Relaxed crystal structures

InBS3 (R-3c), relaxed in r2SCAN:
{"group": "R-3c", "cell": {"a": 6.024, "c": 18.82}, "sites": [["In", "6b", 0, 0, 0], ["B", "6a", 0, 0, 0.25], ["S", "18e", 0.3001, 0, 0.25]]}

InAlS3 (R3c), relaxed in r2SCAN:
{"group": "R3c", "cell": {"a": 6.324, "c": 16.916}, "sites": [["Al", "6a", 0, 0, 0.155], ["In", "6a", 0, 0, 0.3626], ["S", "18b", 0.2851, -0.0322, 0.2505]]}

CuBeInS3 (Cc), relaxed in r2SCAN:
{"group": "Cc", "cell": {"a": 6.447, "b": 11.333, "c": 6.45, "beta": 108.22}, "sites": [["Cu", "4a", 0, 0.0806, 0], ["Be", "4a", -0.0043, 0.4247, -0.0091], ["In", "4a", 0.0126, 0.7477, -0.0085], ["S", "4a", 0.1547, 0.0742, 0.3728], ["S", "4a", 0.1231, 0.4361, 0.3448], ["S", "4a", 0.1074, 0.7387, 0.3956]]}

CuBeInS3 (Cc), relaxed in r2SCAN:
{"group": "Cc", "cell": {"a": 11.183, "b": 6.489, "c": 6.162, "beta": 90.05}, "sites": [["Cu", "4a", 0, 0.1681, 0], ["Be", "4a", 0.3477, 0.159, -0.0117], ["In", "4a", 0.6764, 0.1837, -0.0116], ["S", "4a", -0.0123, 0.1641, 0.3697], ["S", "4a", 0.3521, 0.1347, 0.3378], ["S", "4a", 0.6835, 0.1937, 0.395]]}

CuBeInS3 (P61), relaxed in r2SCAN:
{"group": "P6_1", "cell": {"a": 6.493, "c": 18.339}, "sites": [["Cu", "6a", 0.333, -0.0021, 0], ["Be", "6a", -0.0009, 0.3196, -0.0082], ["In", "6a", 0.6582, 0.6457, -0.0151], ["S", "6a", 0.3843, 0.0252, 0.1245], ["S", "6a", -0.0073, 0.2866, 0.1104], ["S", "6a", 0.6481, 0.6761, 0.1205]]}

CuBeInS3 (P21), relaxed in r2SCAN:
{"group": "P2_1", "cell": {"a": 6.459, "b": 6.161, "c": 6.499, "beta": 120.25}, "sites": [["Cu", "2a", 0.326, 0, -0.0115], ["Be", "2a", -0.0068, -0.0113, 0.3421], ["In", "2a", 0.6895, -0.0107, 0.6902], ["S", "2a", 0.3133, 0.3691, -0.0458], ["S", "2a", -0.0215, 0.3382, 0.3516], ["S", "2a", 0.6998, 0.3959, 0.6809]]}
